Relaxed point defects in FeSi (Pm-3m)

Each is one defect in a periodic cell, named by the atoms that it adds and removes. Nearby atoms may have rearranged, and its site needn't be the most stable one. Unless it was free, the lattice is the bulk crystal's, which may come from another functional.

Sn in place of one Si atom (Fe32Si31Sn), relaxed in r2SCAN:
64
Lattice="5.4538 -5.4538 -5.4538 5.4538 5.4538 -5.4538 5.4538 5.4538 5.4538" pbc="T T T"
Si 6.817 1.363 -6.817
Si 9.536 1.363 -6.809
Fe 5.454 0.01 -5.454
Fe 8.181 0.01 -5.454
Fe 5.454 2.717 -5.454
Fe 8.181 2.717 -5.454
Fe 10.908 2.727 -5.444
Si 6.817 -1.311 -4.09
Si 4.09 1.363 -4.09
Si 6.817 1.363 -4.09
Si 9.544 1.363 -4.09
Si 6.817 4.038 -4.09
Si 9.552 4.082 -4.09
Si 12.271 4.09 -4.09
Fe 5.406 -2.68 -2.68
Fe 5.454 0.01 -2.727
Fe 8.181 0.01 -2.727
Fe 5.454 2.717 -2.727
Fe 8.181 2.717 -2.727
Fe 10.908 2.727 -2.737
Fe 5.406 5.406 -2.68
Fe 8.228 5.406 -2.68
Fe 10.918 5.454 -2.727
Fe 13.624 5.454 -2.727
Si 4.09 -1.363 -1.363
Si 6.817 -1.355 -1.355
Si 4.099 1.363 -1.372
Si 6.817 1.363 -1.363
Si 9.536 1.363 -1.372
Si 4.09 4.09 -1.363
Si 6.817 4.082 -1.355
Si 9.544 4.09 -1.363
Si 12.271 4.099 -1.372
Si 9.552 6.817 -1.355
Si 6.817 6.817 -1.311
Fe 2.774 -0.047 -0.047
Fe 5.464 0 0
Fe 8.171 0 0
Fe 5.464 2.727 0
Fe 8.171 2.727 0
Fe 2.774 2.774 -0.047
Fe 10.86 2.774 -0.047
Fe 5.454 5.454 0.01
Fe 8.181 5.454 0.01
Fe 8.181 8.181 0.01
Sn 1.363 1.363 1.363
Si 4.143 1.363 1.363
Si 6.817 1.363 1.363
Si 9.492 1.363 1.363
Si 4.099 4.099 1.363
Si 6.817 4.09 1.363
Si 9.536 4.099 1.363
Si 6.817 6.817 1.363
Si 9.536 9.536 1.363
Fe 5.464 2.727 2.727
Fe 8.171 2.727 2.727
Fe 5.454 5.454 2.717
Fe 8.181 5.454 2.717
Fe 8.181 8.181 2.717
Fe 2.774 2.774 2.774
Si 6.817 6.817 4.038
Si 4.09 4.09 4.09
Si 6.817 4.082 4.082
Fe 5.406 5.406 5.406
